Relaxed crystal structures

Sb3SeS3 (P-1), relaxed in r2SCAN+rVV10:
{"group": "P-1", "cell": {"a": 6.264, "b": 7.832, "c": 8.248, "alpha": 88.68, "beta": 88.69, "gamma": 73.18}, "sites": [["Sb", "2i", 0.2327, 0.3054, 0.1444], ["Sb", "2i", 0.2638, 0.3205, 0.6832], ["Sb", "2i", 0.2583, 0.8072, 0.1735], ["Se", "2i", 0.2084, 0.0671, 0.3726], ["S", "2i", 0.1848, 0.5876, 0.368], ["S", "2i", 0.1859, 0.5831, 0.8612], ["S", "2i", 0.2046, 0.1036, 0.8916]]}

InGaSbSe (P-3m1), relaxed in r2SCAN+rVV10:
{"group": "P-3m1", "cell": {"a": 4.218, "c": 15.206}, "sites": [["Ga", "2c", 0, 0, 0.0804], ["Sb", "2d", "1/3", "2/3", 0.1433], ["In", "2d", "1/3", "2/3", 0.3261], ["Se", "2d", "2/3", "1/3", 0.4003]]}

GaAlSbSe (P-3m1), relaxed in r2SCAN+rVV10:
{"group": "P-3m1", "cell": {"a": 4.084, "c": 14.84}, "sites": [["Ga", "2c", 0, 0, 0.0817], ["Sb", "2d", "1/3", "2/3", 0.152], ["Al", "2d", "1/3", "2/3", 0.3271], ["Se", "2d", "2/3", "1/3", 0.3909]]}

GaSiSbSe (R3m), relaxed in r2SCAN+rVV10:
{"group": "R3m", "cell": {"a": 3.885, "c": 24.403}, "sites": [["Ga", "3a", 0, 0, 0.0454], ["Si", "3a", 0, 0, 0.1434], ["Se", "3a", 0, 0, 0.3338], ["Sb", "3a", 0, 0, 0.5276]]}

TaSb7Se13 (R3m), relaxed in r2SCAN+rVV10:
{"group": "R3m", "cell": {"a": 8.009, "c": 36.556}, "sites": [["Se", "3a", 0, 0, 0], ["Se", "9b", 0.5032, 0.4968, 0.0029], ["Sb", "9b", 0.1686, 0.8314, 0.0419], ["Sb", "3a", 0, 0, 0.7181], ["Se", "9b", 0.8359, 0.1641, 0.0982], ["Se", "3a", 0, 0, 0.4276], ["Sb", "9b", 0.5053, 0.4947, 0.1439], ["Se", "9b", 0.1741, 0.8259, 0.1917], ["Se", "3a", 0, 0, 0.8545], ["Ta", "3a", 0, 0, 0.2044], ["Se", "3a", 0, 0, 0.2668]]}

Ge3Sb16Se30 (P3m1), relaxed in r2SCAN+rVV10:
{"group": "P3m1", "cell": {"a": 12.023, "c": 13.446}, "sites": [["Se", "3d", 0.1102, 0.8898, 0], ["Se", "3d", 0.4434, 0.5566, -0.0089], ["Se", "3d", 0.7777, 0.2223, -0.0154], ["Sb", "3d", 0.8936, 0.1064, 0.1168], ["Sb", "3d", 0.2237, 0.7763, 0.1148], ["Sb", "3d", 0.5551, 0.4449, 0.0928], ["Se", "1a", 0, 0, 0.2373], ["Se", "1b", "1/3", "2/3", 0.2422], ["Se", "1c", "2/3", "1/3", 0.2546], ["Se", "6e", 0.3341, -0.0045, 0.2522], ["Sb", "3d", 0.4518, 0.5482, 0.38], ["Sb", "3d", 0.7758, 0.2242, 0.3739], ["Se", "3d", 0.896, 0.104, 0.4876], ["Se", "3d", 0.2157, 0.7843, 0.5107], ["Se", "3d", 0.558, 0.442, 0.4943], ["Ge", "3d", 0.108, 0.892, 0.5592], ["Se", "3d", 0.1146, 0.8854, 0.7326], ["Sb", "1a", 0, 0, 0.8082]]}

TaSb25Se40 (R3), relaxed in r2SCAN+rVV10:
{"group": "R3", "cell": {"a": 14.685, "c": 32.117}, "sites": [["Se", "3a", 0, 0, 0], ["Se", "9b", 0.0774, 0.3167, 0.0006], ["Se", "9b", 0.1052, 0.6217, -0.0034], ["Se", "9b", 0.3178, 0.2074, 0.0006], ["Se", "9b", 0.5521, 0.1609, 0.0009], ["Sb", "3a", 0, 0, 0.7127], ["Sb", "9b", 0.068, 0.3169, 0.7174], ["Sb", "9b", 0.1639, 0.6244, 0.717], ["Sb", "9b", 0.2835, 0.2344, 0.7127], ["Sb", "9b", 0.5629, 0.1429, 0.7102], ["Se", "3a", 0, 0, 0.4527], ["Se", "9b", 0.0853, 0.3011, 0.4493], ["Se", "9b", 0.1567, 0.607, 0.4525], ["Se", "9b", 0.3064, 0.2217, 0.4368], ["Se", "9b", 0.5399, 0.1619, 0.4341], ["Sb", "9b", 0.0708, 0.3237, 0.1682], ["Sb", "9b", 0.1547, 0.6182, 0.1677], ["Sb", "9b", 0.315, 0.2254, 0.1723], ["Sb", "9b", 0.552, 0.1574, 0.1716], ["Se", "3a", 0, 0, 0.8874], ["Se", "9b", 0.0775, 0.3106, 0.885], ["Se", "9b", 0.1248, 0.1815, 0.2176], ["Se", "9b", 0.3023, 0.2465, 0.8862], ["Se", "9b", 0.5173, 0.1523, 0.8848], ["Ta", "3a", 0, 0, 0.2334], ["Se", "3a", 0, 0, 0.3067]]}

TaSb7Se13 (R3m), no spin, relaxed in r2SCAN+rVV10:
{"group": "R3m", "cell": {"a": 8.009, "c": 36.553}, "sites": [["Ta", "3a", 0, 0, 0], ["Sb", "3a", 0, 0, 0.4863], ["Sb", "9b", 0.1613, 0.8387, 0.3938], ["Sb", "9b", 0.1647, 0.8353, 0.8292], ["Se", "3a", 0, 0, 0.2044], ["Se", "3a", 0, 0, 0.3499], ["Se", "3a", 0, 0, 0.7768], ["Se", "3a", 0, 0, 0.9375], ["Se", "9b", 0.1592, 0.8408, 0.6794], ["Se", "9b", 0.1635, 0.8365, 0.5348], ["Se", "9b", 0.1641, 0.8359, 0.1061]]}

Ge3TaSb23Se43 (R3), relaxed in r2SCAN+rVV10:
{"group": "R3", "cell": {"a": 14.523, "c": 46.815}, "sites": [["Se", "3a", 0, 0, 0.6667], ["Se", "9b", 0.0464, 0.8691, 0.0025], ["Se", "9b", 0.8981, 0.2619, 0.0021], ["Se", "9b", 0.43, 0.4, 0.0004], ["Se", "9b", 0.2726, 0.7945, 0.0038], ["Sb", "3a", 0, 0, 0.3748], ["Sb", "9b", 0.9501, 0.1223, 0.039], ["Sb", "9b", 0.0926, 0.7414, 0.0318], ["Sb", "9b", 0.5731, 0.6027, 0.0364], ["Sb", "9b", 0.7228, 0.2055, 0.0317], ["Se", "3a", 0, 0, 0.0735], ["Se", "9b", 0.0764, 0.3105, 0.075], ["Se", "9b", 0.1583, 0.6122, 0.0781], ["Se", "9b", 0.3054, 0.2206, 0.0759], ["Se", "9b", 0.5377, 0.1486, 0.0782], ["Sb", "3a", 0, 0, 0.7853], ["Sb", "9b", 0.8972, 0.2638, 0.1081], ["Sb", "9b", 0.4267, 0.3962, 0.1202], ["Sb", "9b", 0.2984, 0.8048, 0.1167], ["Se", "3a", 0, 0, 0.4824], ["Se", "9b", 0.9593, 0.1323, 0.1499], ["Se", "9b", 0.0938, 0.7488, 0.1559], ["Se", "9b", 0.5482, 0.5752, 0.1491], ["Se", "9b", 0.7182, 0.2077, 0.1498], ["Ge", "9b", 0.0386, 0.8716, 0.1681], ["Se", "9b", 0.0421, 0.8624, 0.2189], ["Ta", "3a", 0, 0, 0.2324], ["Se", "3a", 0, 0, 0.2808]]}

Ge3TaSb23Se43 (P3), no spin, relaxed in r2SCAN+rVV10:
{"group": "P3", "cell": {"a": 14.521, "c": 15.564}, "sites": [["Se", "1c", "2/3", "1/3", 0], ["Se", "3d", 0.0477, 0.8662, 0.0078], ["Se", "3d", 0.8985, 0.2625, 0.0058], ["Se", "3d", 0.4313, 0.4007, 0.0016], ["Se", "3d", 0.2734, 0.7919, 0.011], ["Sb", "1b", "1/3", "2/3", 0.123], ["Sb", "3d", 0.9498, 0.1226, 0.1164], ["Sb", "3d", 0.0933, 0.7399, 0.0966], ["Sb", "3d", 0.572, 0.6017, 0.1088], ["Sb", "3d", 0.7234, 0.2061, 0.0953], ["Se", "1a", 0, 0, 0.2198], ["Se", "3d", 0.0765, 0.3101, 0.2248], ["Se", "3d", 0.1578, 0.6116, 0.236], ["Se", "3d", 0.3049, 0.2201, 0.2275], ["Se", "3d", 0.5374, 0.1479, 0.2341], ["Sb", "1c", "2/3", "1/3", 0.3565], ["Sb", "3d", 0.8978, 0.2642, 0.3245], ["Sb", "3d", 0.4263, 0.3959, 0.3615], ["Sb", "3d", 0.2984, 0.8047, 0.3509], ["Se", "1b", "1/3", "2/3", 0.4483], ["Se", "3d", 0.96, 0.1329, 0.4512], ["Se", "3d", 0.0929, 0.748, 0.4696], ["Se", "3d", 0.5484, 0.5747, 0.4483], ["Se", "3d", 0.7188, 0.2085, 0.45], ["Ge", "3d", 0.0378, 0.8711, 0.5057], ["Se", "3d", 0.0413, 0.8619, 0.6586], ["Ta", "1a", 0, 0, 0.6992], ["Se", "1a", 0, 0, 0.8448]]}

Ge3TaSb23Se43 (R3), relaxed in r2SCAN+rVV10:
{"group": "R3", "cell": {"a": 14.457, "c": 38.972}, "sites": [["Se", "3a", 0, 0, 0.6667], ["Se", "9b", 0.049, 0.8704, 0.0067], ["Se", "9b", 0.9031, 0.2682, 0.0055], ["Se", "9b", 0.4278, 0.3965, 0.0046], ["Se", "9b", 0.2854, 0.7962, 0.0103], ["Sb", "3a", 0, 0, 0.3817], ["Sb", "9b", 0.953, 0.124, 0.0487], ["Sb", "9b", 0.0879, 0.7396, 0.0462], ["Sb", "9b", 0.5706, 0.5942, 0.05], ["Sb", "9b", 0.7244, 0.2083, 0.0398], ["Se", "3a", 0, 0, 0.0903], ["Se", "9b", 0.0723, 0.31, 0.0947], ["Se", "9b", 0.1514, 0.6166, 0.0992], ["Se", "9b", 0.3077, 0.2278, 0.0926], ["Se", "9b", 0.5501, 0.1594, 0.099], ["Sb", "9b", 0.8933, 0.277, 0.1384], ["Sb", "9b", 0.4304, 0.4002, 0.1394], ["Sb", "9b", 0.2906, 0.8037, 0.1449], ["Se", "3a", 0, 0, 0.5174], ["Se", "9b", 0.9506, 0.1219, 0.1741], ["Se", "9b", 0.1038, 0.7525, 0.186], ["Se", "9b", 0.5594, 0.5778, 0.182], ["Se", "9b", 0.7258, 0.2045, 0.1875], ["Ge", "9b", 0.0498, 0.8793, 0.1985], ["Se", "9b", 0.0525, 0.8671, 0.258], ["Sb", "3a", 0, 0, 0.2836], ["Ta", "3a", 0, 0, 0.8677], ["Se", "3a", 0, 0, 0.9264]]}

Ge3TaSb23Se43 (R3), relaxed in r2SCAN+rVV10:
{"group": "R3", "cell": {"a": 14.729, "c": 38.781}, "sites": [["Se", "3a", 0, 0, 0.6667], ["Se", "9b", 0.0695, 0.8373, 0.0048], ["Se", "9b", 0.9055, 0.2775, 0.0022], ["Se", "9b", 0.4359, 0.3922, 0.0036], ["Se", "9b", 0.3021, 0.8001, 0.0099], ["Sb", "3a", 0, 0, 0.3823], ["Sb", "9b", 0.9754, 0.1275, 0.0344], ["Sb", "9b", 0.0826, 0.7165, 0.0484], ["Sb", "9b", 0.5733, 0.601, 0.0477], ["Sb", "9b", 0.7299, 0.2134, 0.0379], ["Se", "3a", 0, 0, 0.0812], ["Se", "9b", 0.0707, 0.3098, 0.0911], ["Se", "9b", 0.1533, 0.609, 0.103], ["Se", "9b", 0.3041, 0.2321, 0.0914], ["Se", "9b", 0.558, 0.1702, 0.1008], ["Sb", "9b", 0.9022, 0.2848, 0.1393], ["Sb", "9b", 0.4166, 0.3833, 0.139], ["Sb", "9b", 0.2975, 0.8056, 0.1451], ["Se", "3a", 0, 0, 0.5177], ["Se", "9b", 0.9656, 0.128, 0.1688], ["Se", "9b", 0.0823, 0.7449, 0.1838], ["Se", "9b", 0.5651, 0.5833, 0.1825], ["Se", "9b", 0.7198, 0.2225, 0.1779], ["Ge", "9b", 0.0332, 0.8718, 0.1949], ["Se", "9b", 0.0379, 0.8612, 0.2547], ["Sb", "3a", 0, 0, 0.2812], ["Ta", "3a", 0, 0, 0.8092], ["Se", "3a", 0, 0, 0.9878]]}
